Relaxed crystal structures

NdMnGeH (P4/nmm), relaxed in r2SCAN:
{"group": "P4/nmm", "origin": 2, "cell": {"a": 4.101, "c": 7.945}, "sites": [["Nd", "2c", 0.25, 0.25, 0.3443], ["Mn", "2a", 0.75, 0.25, 0], ["Ge", "2c", 0.25, 0.25, 0.8065], ["H", "2b", 0.75, 0.25, 0.5]]}

NdMn2Ge2 (I4/mmm), relaxed in r2SCAN:
{"group": "I4/mmm", "cell": {"a": 4.169, "c": 10.939}, "sites": [["Nd", "2a", 0, 0, 0], ["Mn", "4d", 0, 0.5, 0.25], ["Ge", "4e", 0, 0, 0.3819]]}

NdMnNiGe2 (I-4m2), relaxed in r2SCAN:
{"group": "I-4m2", "cell": {"a": 4.123, "c": 10.427}, "sites": [["Nd", "2a", 0, 0, 0], ["Mn", "2c", 0, 0.5, 0.25], ["Ni", "2d", 0, 0.5, 0.75], ["Ge", "4e", 0, 0, 0.3775]]}

NdMnRhGe2 (I-4m2), relaxed in r2SCAN:
{"group": "I-4m2", "cell": {"a": 4.101, "c": 10.872}, "sites": [["Nd", "2a", 0, 0, 0], ["Mn", "2c", 0, 0.5, 0.25], ["Rh", "2d", 0, 0.5, 0.75], ["Ge", "4e", 0, 0, 0.3823]]}

NdMnPdGe2 (I-4m2), relaxed in r2SCAN:
{"group": "I-4m2", "cell": {"a": 4.192, "c": 10.764}, "sites": [["Nd", "2a", 0, 0, 0], ["Mn", "2c", 0, 0.5, 0.25], ["Pd", "2d", 0, 0.5, 0.75], ["Ge", "4e", 0, 0, 0.3839]]}

NdMnCuGe2 (I-4m2), relaxed in r2SCAN:
{"group": "I-4m2", "cell": {"a": 4.153, "c": 10.594}, "sites": [["Nd", "2a", 0, 0, 0], ["Mn", "2c", 0, 0.5, 0.25], ["Cu", "2d", 0, 0.5, 0.75], ["Ge", "4e", 0, 0, 0.38]]}

NdMnZnGe2 (I-4m2), relaxed in r2SCAN:
{"group": "I-4m2", "cell": {"a": 4.157, "c": 10.928}, "sites": [["Nd", "2a", 0, 0, 0], ["Mn", "2c", 0, 0.5, 0.25], ["Zn", "2d", 0, 0.5, 0.75], ["Ge", "4e", 0, 0, 0.3824]]}

NdFeCuGe2 (I-4m2), relaxed in r2SCAN:
{"group": "I-4m2", "cell": {"a": 4.151, "c": 10.215}, "sites": [["Nd", "2a", 0, 0, 0], ["Fe", "2c", 0, 0.5, 0.25], ["Cu", "2d", 0, 0.5, 0.75], ["Ge", "4e", 0, 0, 0.373]]}

LiNdMnGe2 (I-4m2), relaxed in r2SCAN:
{"group": "I-4m2", "cell": {"a": 4.188, "c": 10.875}, "sites": [["Nd", "2a", 0, 0, 0], ["Mn", "2c", 0, 0.5, 0.25], ["Li", "2d", 0, 0.5, 0.75], ["Ge", "4e", 0, 0, 0.384]]}

NdFeGe3 (I4mm), relaxed in r2SCAN:
{"group": "I4mm", "cell": {"a": 4.344, "c": 9.875}, "sites": [["Nd", "2a", 0, 0, 0], ["Fe", "2a", 0, 0, 0.6702], ["Ge", "2a", 0, 0, 0.4397], ["Ge", "4b", 0, 0.5, 0.2593]]}

NdMnGe3 (Cm), relaxed in r2SCAN:
{"group": "Cm", "cell": {"a": 10.942, "b": 4.415, "c": 8.902, "beta": 114.81}, "sites": [["Nd", "2a", 0, 0, 0], ["Nd", "2a", 0.0105, 0, 0.4971], ["Mn", "2a", 0.3316, 0, 0.1596], ["Mn", "2a", 0.3394, 0, 0.6637], ["Ge", "2a", 0.2409, 0, 0.8591], ["Ge", "2a", 0.2442, 0, 0.3689], ["Ge", "2a", 0.568, 0, 0.2785], ["Ge", "2a", 0.5751, 0, 0.7888], ["Ge", "2a", 0.7323, 0, 0.1228], ["Ge", "2a", 0.7512, 0, 0.6124]]}

NdMnGe (Pnma), relaxed in r2SCAN:
{"group": "Pnma", "cell": {"a": 7.327, "b": 4.286, "c": 8.243}, "sites": [["Nd", "4c", 0.0145, 0.25, 0.681], ["Mn", "4c", 0.1451, 0.25, 0.0593], ["Ge", "4c", 0.2847, 0.25, 0.3871]]}

Nd2Mn2CuGe4 (C222), relaxed in r2SCAN:
{"group": "C222", "cell": {"a": 5.877, "b": 10.52, "c": 5.884}, "sites": [["Nd", "4k", 0.25, 0.25, 0.2501], ["Cu", "2a", 0, 0, 0], ["Mn", "2b", 0, 0.5, 0], ["Mn", "2d", 0, 0, 0.5], ["Ge", "8l", 0.743, 0.1296, 0.2541]]}

NdMnNiGe2 (P42/mmc), relaxed in r2SCAN:
{"group": "P4_2/mmc", "cell": {"a": 4.115, "c": 10.474}, "sites": [["Nd", "2c", 0, 0.5, 0], ["Mn", "2e", 0, 0, 0.25], ["Ni", "2f", 0.5, 0.5, 0.25], ["Ge", "4i", 0, 0.5, 0.3768]]}

NdMnCuGe2 (P42/mmc), relaxed in r2SCAN:
{"group": "P4_2/mmc", "cell": {"a": 4.14, "c": 10.662}, "sites": [["Nd", "2c", 0, 0.5, 0], ["Mn", "2e", 0, 0, 0.25], ["Cu", "2f", 0.5, 0.5, 0.25], ["Ge", "4i", 0, 0.5, 0.3795]]}

NdMnNiGe2 (Cccm), relaxed in r2SCAN:
{"group": "Cccm", "cell": {"a": 10.429, "b": 5.817, "c": 5.836}, "sites": [["Nd", "4e", 0.25, 0.25, 0], ["Mn", "4a", 0, 0, 0.25], ["Ni", "4b", 0, 0.5, 0.25], ["Ge", "8l", 0.1267, 0.7345, 0]]}

NdMnNiGe2 (P4/nmm), relaxed in r2SCAN:
{"group": "P4/nmm", "origin": 2, "cell": {"a": 4.136, "c": 10.432}, "sites": [["Nd", "2c", 0.25, 0.25, 0.7324], ["Mn", "2a", 0.75, 0.25, 0], ["Ni", "2b", 0.75, 0.25, 0.5], ["Ge", "2c", 0.25, 0.25, 0.1425], ["Ge", "2c", 0.25, 0.25, 0.392]]}
